Relaxed structures from a DFT study of the gas-phase reaction MoOCl4 + HOSiH2OSiH2OH → MoO(OSiH2OSiH2OH)Cl3 + HCl; second reactant: a molecular model of a pair of neighbouring silanols, surface modeled: silica

They can include metastable forms and fragments. Learned potentials proposed many of the starting structures.

A free molecule (3 Cl, 5 H, 1 Mo, 4 O and 2 Si atoms, singlet), relaxed in ωB97X-D3(BJ):
15
pbc="F F F"
Mo -0.847 -1.485 -0.669
Cl -2.96 -0.659 -0.891
Cl -1.569 -2.679 1.186
Cl 1.294 -1.834 0.22
O -0.884 -2.677 -1.782
O -0.081 -0.098 -1.595
Si 1.115 1.047 -1.444
H 0.776 2.137 -2.378
H 2.402 0.4 -1.756
O 1.112 1.623 0.081
Si 0.457 1.222 1.514
H -0.066 2.437 2.174
H 1.417 0.514 2.382
O -0.832 0.232 1.121
H -1.333 -0.18 1.837

The reactants' complex (4 Cl, 6 H, 1 Mo, 4 O and 2 Si atoms, singlet), relaxed in ωB97X-D3(BJ):
17
pbc="F F F"
Mo -2.264 -0.855 -0.509
Cl -1.923 0.712 1.122
Cl -1.037 -2.317 0.844
Cl -1.81 -2.293 -2.217
Cl -2.82 0.771 -1.984
O -3.753 -1.365 -0.094
O 1.962 -1.015 1.073
H 1.153 -1.517 1.242
Si 2.004 0.529 1.635
H 1.206 0.668 2.874
H 3.424 0.886 1.832
O 1.379 1.547 0.504
Si 0.673 1.392 -0.947
H 1.695 1.467 -2.014
H -0.405 2.377 -1.111
O -0.051 -0.122 -1.099
H 0.566 -0.865 -1.151
